Relaxed structures from a DFT study of these cases:
- Al on Ir's site in Al3Ir (P63/mmc)
- Ir vacancy in Al3Ir (P63/mmc)
- Ir on Al's site in Al3Ir (P63/mmc)
- Al vacancy in Al3Ir (P63/mmc)
- interstitial Al in Al3Ir (P63/mmc)
- interstitial Ir in Al3Ir (P63/mmc)

They can include metastable forms and reference structures, such as a clean host or a free molecule. Learned potentials proposed many of the starting structures, and made any amorphous part.

A periodic cell (Al143Ir48), relaxed in r2SCAN:
191
Lattice="0 14.7977 0 -12.8152 -7.3988 0 0 0 15.4916" pbc="T T T"
Al -8.53 -2.482 0.619
Al -4.253 -2.456 0.63
Al -10.7 1.23 0.619
Al -6.4 1.253 0.619
Al -8.562 4.943 0.63
Al -4.285 4.916 0.619
Al 0 4.911 0.63
Al -2.115 8.628 0.619
Al -6.415 8.652 0.619
Al -10.905 -6.296 0.665
Al -1.91 1.103 0.665
Al 0 12.592 0.665
Ir -8.475 -4.893 1.936
Al -10.646 -3.74 1.936
Al -6.367 -3.676 1.936
Ir -10.665 -1.254 1.936
Ir -2.202 -1.271 1.936
Ir -6.396 -1.21 1.936
Al -8.543 0 1.936
Al -4.253 0.049 1.936
Ir -8.569 2.465 1.936
Ir -4.34 2.506 1.936
Ir 0 2.543 1.936
Al -10.731 3.691 1.936
Al -6.448 3.723 1.936
Al -2.169 3.659 1.936
Ir -10.613 6.127 1.936
Ir -2.15 6.145 1.936
Ir -6.419 6.189 1.936
Al -8.562 7.448 1.936
Al -4.272 7.399 1.936
Al 0 7.352 1.936
Ir 0 9.786 1.936
Ir -4.246 9.863 1.936
Al -2.084 11.09 1.936
Al -10.905 -6.296 3.208
Al -4.253 -2.456 3.243
Al -1.91 1.103 3.208
Al -8.562 4.943 3.243
Al 0 4.911 3.243
Al 0 12.592 3.208
Al -8.53 -2.482 3.254
Al -10.7 1.23 3.254
Al -6.4 1.253 3.254
Al -4.285 4.916 3.254
Al -2.115 8.628 3.254
Al -6.415 8.652 3.254
Al -8.635 -4.986 4.454
Al -2.173 -1.254 4.49
Al -10.672 -1.244 4.484
Al -6.401 -1.222 4.484
Al -4.18 2.413 4.454
Al -8.557 2.466 4.484
Al 0 2.509 4.49
Al -10.643 6.145 4.49
Al -6.414 6.177 4.484
Al -2.143 6.155 4.484
Al -4.259 9.865 4.484
Al 0 9.971 4.454
Ir -10.684 -6.168 5.806
Al -10.682 -3.698 5.832
Al -6.424 -3.709 5.766
Ir -8.549 -2.463 5.814
Ir -4.28 -2.471 5.811
Al -8.543 0 5.815
Al -4.272 -0.003 5.832
Al 0 0 5.753
Ir -10.674 1.236 5.814
Ir -6.408 1.227 5.814
Ir -2.131 1.23 5.806
Al -10.677 3.7 5.832
Al -6.391 3.69 5.766
Al -2.134 3.701 5.832
Ir -8.535 4.928 5.811
Ir -4.266 4.936 5.814
Ir 0 4.942 5.811
Al -8.543 7.396 5.832
Al -4.272 7.399 5.815
Al 0 7.417 5.766
Ir -6.407 8.626 5.814
Ir -2.141 8.635 5.814
Al -2.139 11.099 5.832
Ir 0 12.337 5.806
Al -8.529 -4.924 7.111
Al -10.691 -1.221 7.123
Al -6.412 -1.25 7.123
Al -2.119 -1.223 7.125
Al 0 2.446 7.125
Al -8.527 2.47 7.123
Al -4.286 2.474 7.111
Al -6.403 6.149 7.123
Al -10.697 6.176 7.125
Al -2.124 6.178 7.123
Al 0 9.849 7.111
Al -4.288 9.869 7.123
Al -10.668 -6.159 8.362
Al -8.553 -2.466 8.364
Al -4.268 -2.464 8.363
Al -10.674 1.241 8.364
Al -6.403 1.225 8.364
Al -2.147 1.239 8.362
Al -8.547 4.935 8.363
Al -4.262 4.933 8.364
Al 0 4.928 8.363
Al -6.412 8.624 8.364
Al -2.141 8.64 8.364
Al 0 12.319 8.362
Ir -8.545 -4.933 9.682
Al -10.681 -3.699 9.682
Al -6.41 -3.701 9.682
Ir -10.681 -1.231 9.682
Ir -6.409 -1.236 9.682
Ir -2.133 -1.231 9.682
Al -8.543 0 9.682
Al -4.271 -0.002 9.682
Al 0 0 9.682
Ir -8.541 2.467 9.682
Ir -4.27 2.465 9.682
Ir 0 2.463 9.682
Al -10.678 3.701 9.682
Al -6.405 3.698 9.682
Al -2.134 3.7 9.682
Ir -10.682 6.168 9.682
Ir -6.406 6.163 9.682
Ir -2.134 6.168 9.682
Al -8.544 7.397 9.682
Al -4.272 7.399 9.682
Al 0 7.402 9.682
Ir -4.275 9.865 9.682
Ir 0 9.867 9.682
Al -2.137 11.1 9.682
Al -10.668 -6.159 11.003
Al -8.553 -2.466 11
Al -4.268 -2.464 11.002
Al -10.674 1.241 11
Al -6.403 1.225 11
Al -2.147 1.239 11.003
Al -8.547 4.935 11.002
Al -4.262 4.933 11
Al 0 4.928 11.002
Al -6.412 8.624 11
Al -2.141 8.64 11
Al 0 12.319 11.003
Al -10.691 -1.221 12.241
Al -6.412 -1.25 12.241
Al -2.119 -1.223 12.24
Al 0 2.446 12.24
Al -8.527 2.47 12.241
Al -6.403 6.149 12.241
Al -10.697 6.176 12.24
Al -2.124 6.178 12.241
Al -4.288 9.869 12.241
Al -8.529 -4.924 12.254
Al -4.286 2.474 12.254
Al 0 9.849 12.254
Al -10.682 -3.698 13.533
Al -8.543 0 13.55
Al -4.272 -0.003 13.533
Al -10.677 3.7 13.533
Al -2.134 3.701 13.533
Al -8.543 7.396 13.533
Al -4.272 7.399 13.55
Al -2.139 11.099 13.533
Ir -10.684 -6.168 13.559
Al -6.424 -3.709 13.599
Ir -8.549 -2.463 13.551
Ir -4.28 -2.471 13.554
Al 0 0 13.612
Ir -10.674 1.236 13.551
Ir -6.408 1.227 13.551
Ir -2.131 1.23 13.559
Al -6.391 3.69 13.599
Ir -8.535 4.928 13.554
Ir -4.266 4.936 13.551
Ir 0 4.942 13.554
Al 0 7.417 13.599
Ir -6.407 8.626 13.551
Ir -2.141 8.635 13.551
Ir 0 12.337 13.559
Al -8.635 -4.986 14.91
Al -2.173 -1.254 14.875
Al -10.672 -1.244 14.88
Al -6.401 -1.222 14.88
Al -4.18 2.413 14.91
Al -8.557 2.466 14.88
Al 0 2.509 14.875
Al -10.643 6.145 14.875
Al -6.414 6.177 14.88
Al -2.143 6.155 14.88
Al -4.259 9.865 14.88
Al 0 9.971 14.91

A periodic cell (Al143Ir48), relaxed in r2SCAN:
191
Lattice="0 14.7977 0 -12.8152 -7.3988 0 0 0 15.4916" pbc="T T T"
Al -8.573 -2.483 0.634
Al -4.24 -2.427 0.624
Al -10.697 1.187 0.624
Al -6.358 1.241 0.624
Al -4.242 4.915 0.634
Al -8.575 4.971 0.624
Al -6.457 8.64 0.624
Al -2.118 8.585 0.624
Al 0 12.366 0.634
Al -10.714 -6.145 0.769
Al -2.101 1.253 0.769
Al 0 4.892 0.769
Ir 0 2.466 1.815
Al -6.367 -3.654 1.921
Ir -10.594 -1.181 1.901
Ir -6.335 -1.191 1.938
Al -8.484 0.012 1.921
Ir -8.543 2.466 1.939
Ir -4.36 2.514 1.901
Al -10.699 3.642 1.921
Al -6.448 3.745 1.921
Ir -10.677 6.066 1.901
Ir -6.481 6.208 1.938
Ir -2.221 6.218 1.901
Al -4.332 7.411 1.921
Ir 0 9.781 1.938
Ir -8.456 9.913 1.901
Ir -4.272 9.865 1.939
Al -2.116 11.04 1.921
Ir -2.138 13.464 1.901
Al -4.175 0.056 2.047
Al 0 7.287 2.047
Al -8.64 7.455 2.047
Al -10.645 -3.68 2.154
Al -2.17 3.719 2.154
Al 0 14.759 2.154
Al -8.539 -2.464 3.278
Al -10.667 1.201 3.257
Al -6.386 1.26 3.257
Al -8.577 4.938 3.257
Al -4.276 4.935 3.278
Al -2.148 8.6 3.257
Al -6.429 8.659 3.257
Al -4.238 12.336 3.257
Al 0 12.327 3.278
Al -11.215 -5.857 3.577
Al -1.6 1.542 3.577
Al 0 4.314 3.577
Al -10.785 -1.287 4.434
Al -2.142 -1.115 4.434
Al -4.173 2.402 4.434
Al -2.03 6.112 4.434
Al -10.673 6.284 4.434
Al -8.643 9.8 4.434
Al -6.415 -1.237 4.488
Al -8.543 2.466 4.493
Al -6.4 6.161 4.488
Al -4.272 9.865 4.493
Al 0 9.874 4.488
Al -10.783 -3.759 5.49
Al 0 0.119 5.49
Al -2.032 3.64 5.49
Ir -8.572 -2.483 5.82
Ir -4.341 -2.501 5.809
Al -8.609 -0.021 5.789
Ir -6.472 1.19 5.809
Ir -10.684 1.311 5.809
Al -6.356 3.653 5.789
Al -10.665 3.767 5.789
Ir -8.474 4.898 5.809
Ir -4.243 4.916 5.82
Al -4.206 7.378 5.789
Ir -6.343 8.589 5.809
Ir -2.131 8.709 5.809
Al -6.459 11.052 5.789
Al -2.151 11.166 5.789
Ir 0 12.365 5.82
Al -4.337 -0.038 5.853
Ir -2.248 1.169 5.921
Ir 0 5.062 5.921
Al -8.478 7.361 5.853
Al 0 7.475 5.853
Ir -10.568 8.567 5.921
Al 0 2.466 6.92
Al -8.626 -4.907 7.099
Al -10.699 -1.317 7.099
Al -6.454 -1.26 7.119
Al -2.073 -1.174 7.099
Al -8.543 2.466 7.121
Al -4.189 2.492 7.099
Al -6.361 6.139 7.119
Al -2.117 6.082 7.099
Al -10.743 6.224 7.099
Al -4.272 9.865 7.121
Al 0 9.919 7.119
Al -4.253 -2.448 8.343
Al -10.686 1.208 8.343
Al -6.382 1.24 8.343
Al -8.562 4.951 8.343
Al -6.433 8.639 8.343
Al -2.129 8.606 8.343
Al -10.724 -6.14 8.393
Al -8.562 -2.477 8.365
Al -2.091 1.259 8.393
Al -4.253 4.922 8.365
Al 0 4.88 8.393
Al 0 12.353 8.365
Ir -8.54 -4.923 9.696
Al -10.68 -3.7 9.691
Al -6.402 -3.695 9.672
Ir -10.669 -1.235 9.696
Ir -6.403 -1.23 9.683
Al -8.537 0.003 9.672
Al -4.262 0.006 9.676
Al 0 0.001 9.691
Ir -8.543 2.466 9.688
Ir -4.275 2.476 9.696
Ir 0 2.466 9.685
Al -10.68 3.692 9.672
Al -6.413 3.704 9.672
Al -2.135 3.699 9.691
Ir -10.686 6.158 9.696
Ir -6.412 6.168 9.683
Ir -2.146 6.164 9.696
Al -8.553 7.405 9.676
Al -4.278 7.402 9.672
Al 0 7.388 9.676
Ir -4.272 9.865 9.688
Ir 0 9.86 9.683
Al -2.135 11.091 9.672
Ir -2.129 13.557 9.696
Al -8.539 -2.464 11
Al -10.677 1.234 10.989
Al -6.409 1.235 10.989
Al -2.143 1.229 11.017
Al -8.544 4.93 10.989
Al -4.276 4.935 11
Al 0 4.941 11.017
Al -10.672 8.628 11.017
Al -6.406 8.634 10.989
Al -2.138 8.633 10.989
Al -4.271 12.329 10.989
Al 0 12.326 11
Al -8.536 -4.929 12.249
Al -10.673 -1.228 12.249
Al -6.404 -1.231 12.243
Al -8.543 2.466 12.246
Al -4.279 2.469 12.249
Al 0 2.466 12.237
Al -10.678 6.158 12.249
Al -6.411 6.168 12.243
Al -2.142 6.171 12.249
Al -4.272 9.865 12.246
Al 0 9.861 12.243
Al -2.137 13.556 12.249
Ir -4.279 -2.468 13.545
Ir -10.681 1.24 13.545
Ir -6.412 1.228 13.545
Ir -8.537 4.931 13.545
Ir -6.403 8.627 13.545
Ir -2.134 8.639 13.545
Al -10.684 -3.702 13.569
Ir -8.547 -2.469 13.552
Al -8.55 -0.002 13.567
Al -4.275 -0.002 13.564
Al 0 0.006 13.569
Ir -2.141 1.23 13.572
Al -10.678 3.706 13.567
Al -6.403 3.695 13.567
Al -2.131 3.696 13.569
Ir -4.268 4.93 13.552
Ir 0 4.938 13.572
Al -8.54 7.397 13.564
Al -4.265 7.397 13.567
Al 0 7.403 13.564
Ir -10.674 8.629 13.572
Al -6.413 11.093 13.567
Al -2.138 11.105 13.567
Ir 0 12.336 13.552
Al -8.586 -4.945 14.882
Al -10.711 -1.264 14.882
Al -6.413 -1.236 14.888
Al -2.125 -1.19 14.882
Al -8.543 2.466 14.892
Al -4.229 2.454 14.882
Al 0 2.466 14.854
Al -2.104 6.135 14.882
Al -10.69 6.209 14.882
Al -6.402 6.163 14.888
Al -4.272 9.865 14.892
Al 0 9.871 14.888

A periodic cell (Al144Ir47), relaxed in r2SCAN:
191
Lattice="0 14.7977 0 -12.8152 -7.3988 0 0 0 15.4916" pbc="T T T"
Al -8.652 -2.529 0.637
Al -4.307 -2.474 0.619
Al -6.432 1.206 0.619
Al -2.218 1.185 0.57
Al -10.69 1.268 0.619
Al -8.508 4.925 0.619
Al -4.164 4.87 0.637
Al 0 5.028 0.57
Al -10.597 8.584 0.57
Al -6.383 8.605 0.619
Al -2.125 8.667 0.619
Al 0 12.456 0.637
Ir -8.592 -4.95 1.936
Al -10.974 -3.87 1.936
Al -6.45 -3.716 1.936
Ir -10.719 -1.266 1.936
Ir -6.428 -1.245 1.936
Ir -2.127 -1.182 1.936
Al -8.579 -0.029 1.936
Al -4.304 -0.019 1.936
Al 0 0.341 1.936
Ir -4.223 2.449 1.936
Ir -8.543 2.466 1.936
Al -1.841 3.529 1.936
Al -10.687 3.745 1.936
Al -6.365 3.683 1.936
Ir -2.096 6.133 1.936
Ir -10.688 6.217 1.936
Ir -6.387 6.154 1.936
Al -8.511 7.38 1.936
Al -4.236 7.37 1.936
Al 0 7.436 1.936
Ir -4.272 9.865 1.936
Ir 0 9.889 1.936
Al -2.129 11.144 1.936
Al -8.652 -2.529 3.236
Al -4.164 4.87 3.236
Al 0 12.456 3.236
Al -4.307 -2.474 3.254
Al -6.432 1.206 3.254
Al -2.218 1.185 3.303
Al -10.69 1.268 3.254
Al -8.508 4.925 3.254
Al 0 5.028 3.303
Al -10.597 8.584 3.303
Al -6.383 8.605 3.254
Al -2.125 8.667 3.254
Al 0 2.466 3.948
Al -6.474 -1.271 4.483
Al -2.176 -1.253 4.503
Al -10.682 -1.188 4.503
Al -4.309 2.442 4.503
Al -8.543 2.466 4.501
Al -10.639 6.145 4.503
Al -6.342 6.128 4.483
Al -2.133 6.211 4.503
Al -8.506 9.84 4.503
Al -4.272 9.865 4.501
Al 0 9.941 4.483
Al -10.735 -3.732 5.671
Al 0 0.064 5.671
Al -2.08 3.667 5.671
Al -6.426 -3.711 5.833
Ir -8.583 -2.489 5.797
Ir -4.295 -2.48 5.804
Al -8.563 -0.01 5.833
Al -4.307 -0.02 5.81
Ir -6.431 1.22 5.804
Ir -10.679 1.26 5.804
Al -10.678 3.721 5.833
Al -6.389 3.687 5.833
Ir -8.52 4.919 5.804
Ir -4.233 4.91 5.797
Al -8.508 7.378 5.81
Al -4.252 7.389 5.833
Al 0 7.44 5.81
Ir -6.385 8.619 5.804
Ir -2.136 8.659 5.804
Al -2.137 11.12 5.833
Ir 0 12.377 5.797
Ir -2.193 1.2 5.854
Ir 0 4.999 5.854
Ir -10.622 8.599 5.854
Al 0 2.466 6.976
Al -8.589 -4.933 7.127
Al -10.702 -1.272 7.127
Al -6.413 -1.236 7.127
Al -2.114 -1.194 7.127
Al -8.543 2.466 7.131
Al -4.227 2.466 7.127
Al -2.113 6.127 7.127
Al -10.701 6.205 7.127
Al -6.403 6.163 7.127
Al -4.272 9.865 7.131
Al 0 9.871 7.127
Al -10.713 -6.147 8.372
Al -8.545 -2.467 8.36
Al -10.677 1.22 8.361
Al -6.398 1.242 8.361
Al -2.103 1.252 8.372
Al -8.556 4.937 8.361
Al -4.27 4.931 8.36
Al 0 4.894 8.372
Al -6.418 8.641 8.361
Al -2.138 8.619 8.361
Al -4.259 12.336 8.361
Al 0 12.334 8.36
Ir -8.546 -4.924 9.682
Al -10.68 -3.7 9.682
Al -6.404 -3.694 9.682
Ir -10.673 -1.24 9.682
Ir -6.4 -1.229 9.682
Al -8.537 0.001 9.682
Al -4.26 0.007 9.682
Al 0 0 9.682
Ir -8.543 2.466 9.682
Ir -4.269 2.475 9.682
Ir 0 2.466 9.682
Al -10.682 3.694 9.682
Al -6.411 3.704 9.682
Al -2.136 3.699 9.682
Ir -10.688 6.164 9.682
Ir -6.415 6.17 9.682
Ir -2.142 6.159 9.682
Al -8.556 7.406 9.682
Al -4.278 7.399 9.682
Al 0 7.385 9.682
Ir -4.272 9.865 9.682
Ir 0 9.857 9.682
Al -2.133 11.093 9.682
Ir -2.127 13.562 9.682
Al -10.713 -6.147 10.993
Al -8.545 -2.467 11.005
Al -10.677 1.22 11.004
Al -6.398 1.242 11.004
Al -2.103 1.252 10.993
Al -8.556 4.937 11.004
Al -4.27 4.931 11.005
Al 0 4.894 10.993
Al -6.418 8.641 11.004
Al -2.138 8.619 11.004
Al -4.259 12.336 11.004
Al 0 12.334 11.005
Al -8.589 -4.933 12.237
Al -10.702 -1.272 12.237
Al -6.413 -1.236 12.238
Al -2.114 -1.194 12.237
Al -8.543 2.466 12.234
Al -4.227 2.466 12.237
Al -2.113 6.127 12.237
Al -10.701 6.205 12.237
Al -6.403 6.163 12.238
Al -4.272 9.865 12.234
Al 0 9.871 12.238
Al 0 2.466 12.388
Al -6.426 -3.711 13.532
Al -8.563 -0.01 13.532
Ir -2.193 1.2 13.511
Al -10.678 3.721 13.532
Al -6.389 3.687 13.532
Ir 0 4.999 13.511
Al -4.252 7.389 13.532
Ir -10.622 8.599 13.511
Al -2.137 11.12 13.532
Ir -8.583 -2.489 13.567
Ir -4.295 -2.48 13.561
Al -4.307 -0.02 13.554
Ir -6.431 1.22 13.561
Ir -10.679 1.26 13.561
Ir -8.52 4.919 13.561
Ir -4.233 4.91 13.567
Al -8.508 7.378 13.554
Al 0 7.44 13.554
Ir -6.385 8.619 13.561
Ir -2.136 8.659 13.561
Ir 0 12.377 13.567
Al -10.735 -3.732 13.694
Al 0 0.064 13.694
Al -2.08 3.667 13.694
Al -6.474 -1.271 14.882
Al -2.176 -1.253 14.862
Al -10.682 -1.188 14.862
Al -4.309 2.442 14.862
Al -8.543 2.466 14.863
Al -10.639 6.145 14.862
Al -6.342 6.128 14.882
Al -2.133 6.211 14.862
Al -8.506 9.84 14.862
Al -4.272 9.865 14.863
Al 0 9.941 14.882
Al 0 2.466 15.416

A periodic cell (Al145Ir47), relaxed in r2SCAN:
192
Lattice="0 14.7977 0 -12.8152 -7.3988 0 0 0 15.4916" pbc="T T T"
Al -8.54 -2.464 0.615
Al -4.286 -2.469 0.615
Al -10.684 1.247 0.615
Al -6.417 1.222 0.615
Al -2.148 1.226 0.585
Al -8.529 4.93 0.615
Al -4.275 4.934 0.615
Al 0 4.946 0.585
Al -10.668 8.625 0.585
Al -6.398 8.621 0.615
Al -2.131 8.646 0.615
Al 0 12.328 0.615
Al -10.657 -3.687 1.936
Ir -10.695 -1.22 1.936
Ir -6.427 -1.244 1.936
Ir -2.155 -1.226 1.936
Al -8.556 -0.001 1.936
Al -4.294 -0.013 1.936
Ir -4.275 2.446 1.936
Ir -8.543 2.466 1.936
Al 0 2.466 1.936
Al -10.674 3.711 1.936
Al -6.4 3.689 1.936
Al -2.158 3.712 1.936
Ir -10.66 6.173 1.936
Ir -6.388 6.154 1.936
Ir -2.12 6.179 1.936
Al -8.522 7.386 1.936
Al -4.259 7.398 1.936
Al 0 7.424 1.936
Ir -8.54 9.845 1.936
Ir -4.272 9.865 1.936
Ir 0 9.888 1.936
Al -6.415 11.088 1.936
Al -2.141 11.11 1.936
Al 0 14.772 1.936
Al -8.54 -2.464 3.258
Al -4.286 -2.469 3.258
Al -10.684 1.247 3.258
Al -6.417 1.222 3.258
Al -2.148 1.226 3.288
Al -8.529 4.93 3.258
Al -4.275 4.934 3.258
Al 0 4.946 3.288
Al -10.668 8.625 3.288
Al -6.398 8.621 3.258
Al -2.131 8.646 3.258
Al 0 12.328 3.258
Al -10.671 -1.212 4.498
Al -6.412 -1.236 4.497
Al -8.543 2.466 4.497
Al -4.294 2.463 4.498
Al 0 2.466 4.519
Al -10.665 6.148 4.498
Al -6.403 6.163 4.497
Al -2.144 6.187 4.498
Al -8.521 9.861 4.498
Al -4.272 9.865 4.497
Al 0 9.87 4.497
Al -2.15 13.547 4.498
Al -10.683 -3.701 5.771
Al -6.409 -3.7 5.82
Ir -8.554 -2.472 5.806
Ir -4.274 -2.467 5.807
Al -8.544 -0.001 5.82
Al -4.274 -0.002 5.813
Al 0 0.004 5.771
Ir -10.68 1.236 5.807
Ir -6.41 1.231 5.807
Ir -2.14 1.231 5.833
Al -10.68 3.701 5.82
Al -6.406 3.699 5.82
Al -2.132 3.697 5.771
Ir -8.541 4.931 5.807
Ir -4.261 4.926 5.806
Ir 0 4.938 5.833
Al -8.541 7.397 5.813
Al -4.271 7.398 5.82
Al 0 7.402 5.813
Ir -10.675 8.629 5.833
Ir -6.405 8.63 5.807
Ir -2.136 8.635 5.807
Al -2.135 11.099 5.82
Ir 0 12.344 5.806
Al -8.547 -4.935 7.13
Al -10.683 -1.235 7.13
Al -6.407 -1.233 7.132
Al -2.137 -1.229 7.13
Al -8.543 2.466 7.13
Al -4.269 2.464 7.13
Al 0 2.466 7.138
Al -10.679 6.17 7.13
Al -6.408 6.166 7.132
Al -2.132 6.164 7.13
Al -4.272 9.865 7.13
Al 0 9.865 7.132
Al -8.542 -2.466 8.363
Al -10.676 1.236 8.363
Al -6.411 1.235 8.363
Al -2.144 1.228 8.371
Al -8.543 4.928 8.363
Al -4.273 4.933 8.363
Al 0 4.942 8.371
Al -10.671 8.627 8.371
Al -6.404 8.634 8.363
Al -2.14 8.634 8.363
Al -4.272 12.327 8.363
Al 0 12.33 8.363
Ir -8.551 -4.934 9.682
Al -10.68 -3.7 9.682
Al -6.41 -3.702 9.682
Ir -10.684 -1.239 9.682
Ir -6.412 -1.236 9.682
Ir -2.133 -1.226 9.682
Al -8.547 -0.001 9.682
Al -4.278 -0.004 9.682
Al 0 0.001 9.682
Ir -8.543 2.466 9.682
Ir -4.264 2.465 9.682
Ir 0 2.466 9.682
Al -10.678 3.702 9.682
Al -6.406 3.697 9.682
Al -2.135 3.699 9.682
Ir -10.682 6.173 9.682
Ir -6.403 6.163 9.682
Ir -2.131 6.16 9.682
Al -8.537 7.395 9.682
Al -4.269 7.398 9.682
Al 0 7.406 9.682
Ir -4.272 9.865 9.682
Ir 0 9.871 9.682
Al -2.137 11.101 9.682
Al -8.542 -2.466 11.002
Al -10.676 1.236 11.001
Al -6.411 1.235 11.001
Al -2.144 1.228 10.993
Al -8.543 4.928 11.001
Al -4.273 4.933 11.002
Al 0 4.942 10.993
Al -10.671 8.627 10.993
Al -6.404 8.634 11.001
Al -2.14 8.634 11.001
Al -4.272 12.327 11.001
Al 0 12.33 11.002
Al -8.547 -4.935 12.234
Al -10.683 -1.235 12.234
Al -6.407 -1.233 12.233
Al -2.137 -1.229 12.234
Al -8.543 2.466 12.234
Al -4.269 2.464 12.234
Al 0 2.466 12.227
Al -10.679 6.17 12.234
Al -6.408 6.166 12.233
Al -2.132 6.164 12.234
Al -4.272 9.865 12.234
Al 0 9.865 12.233
Al -6.409 -3.7 13.545
Al -8.544 -0.001 13.545
Ir -2.14 1.231 13.531
Al -10.68 3.701 13.545
Al -6.406 3.699 13.545
Ir 0 4.938 13.531
Al -4.271 7.398 13.545
Ir -10.675 8.629 13.531
Al -2.135 11.099 13.545
Al -10.683 -3.701 13.594
Ir -8.554 -2.472 13.559
Ir -4.274 -2.467 13.557
Al -4.274 -0.002 13.552
Al 0 0.004 13.594
Ir -10.68 1.236 13.557
Ir -6.41 1.231 13.557
Al -2.132 3.697 13.594
Ir -8.541 4.931 13.557
Ir -4.261 4.926 13.559
Al -8.541 7.397 13.552
Al 0 7.402 13.552
Ir -6.405 8.63 13.557
Ir -2.136 8.635 13.557
Ir 0 12.344 13.559
Al 0 2.466 14.846
Al -10.671 -1.212 14.867
Al -6.412 -1.236 14.868
Al -8.543 2.466 14.867
Al -4.294 2.463 14.867
Al -10.665 6.148 14.867
Al -6.403 6.163 14.868
Al -2.144 6.187 14.867
Al -8.521 9.861 14.867
Al -4.272 9.865 14.867
Al 0 9.87 14.868
Al -2.15 13.547 14.867
